Relaxed structures: Fm-3m ThSe(100) on P213 CoSi(100)

1 cell of ThSe(100) on 1 of CoSi(100), with [01-1] along [010]; the film is strained by +4.4% and +4.4% in the plane and −1.5% along its normal. The learned potential PET-MAD placed the film on the substrate, for up to three pairs of terminations. DFT then relaxed up to 6 Å on each side of the interface, with the rest of the substrate held and the rest of the film rigid, and the same atoms of each slab alone.

The strained slab of Fm-3m ThSe(100) alone (4 Se and 4 Th atoms), relaxed in r2SCAN+rVV10:
8
Lattice="4.3759 0 0 0 4.3759 0 0 0 22.4" pbc="T T F"
Se 0.076 3.42 6.549
Th 2.267 1.227 7.064
Th 4.289 3.723 9.615
Se 2.085 1.574 9.886
Se 4.173 3.893 12.641
Th 1.988 1.691 12.783
Th 4.304 3.256 15.373
Se 2.112 1.111 15.803
